Relaxed point defects in Ti2ZrO (Cc)

Each is one defect in a periodic cell, named by the atoms that it adds and removes. Nearby atoms may have rearranged, and its site needn't be the most stable one. Unless it was free, the lattice is the bulk crystal's, which may come from another functional.

One O vacancy (O11Ti24Zr12), relaxed in r2SCAN:
47
Lattice="7.5445 2.724 -4.9513 -5.9695 5.448 -4.8861 5.9695 5.448 4.8861" pbc="T T T"
Ti 0.004 7.77 -7.405
Ti 4.543 10.472 -7.379
Zr 3.021 7.609 -7.309
O -1.375 6.848 -6.137
Ti 3.002 5.849 -4.958
Ti 0.133 6.048 -4.956
Ti 4.633 8.709 -5.013
Zr 6.072 5.951 -4.87
Zr 1.542 8.706 -4.9
Zr 6.05 11.393 -4.889
Zr -2.957 5.962 -4.842
O 6.124 4.03 -3.707
O -2.895 4.054 -3.666
O 1.624 6.774 -3.701
O 6.091 9.483 -3.724
Ti 3.094 2.13 -2.489
Ti -1.409 4.858 -2.462
Ti 7.593 4.881 -2.473
Ti 1.478 5.042 -2.502
Ti 3.088 7.582 -2.482
Ti 5.971 7.77 -2.515
Ti 7.61 10.288 -2.527
Ti 1.485 10.493 -2.468
Ti 10.488 10.494 -2.535
Zr 0.025 2.201 -2.392
Zr 4.529 4.929 -2.413
Zr 9.027 7.634 -2.435
Zr 0.041 7.662 -2.407
Zr 4.533 10.369 -2.405
O 9.099 9.572 -1.273
O 0.095 4.127 -1.234
O 4.583 6.851 -1.244
O 0.082 9.581 -1.224
Ti 4.463 3.128 -0.054
Ti 1.589 3.305 -0.053
Ti 8.997 5.891 -0.083
Ti 6.082 6.026 -0.059
Ti 4.463 8.572 -0.051
Ti 10.583 8.759 -0.077
Ti -0.045 0.409 -0.041
Ti -0.046 5.846 -0.037
Zr 7.516 8.678 0.028
Ti 1.582 8.769 -0.037
Zr 3.009 5.959 0.061
O 3.057 4.018 1.221
O 7.574 6.743 1.195
Ti 4.551 4.841 2.411
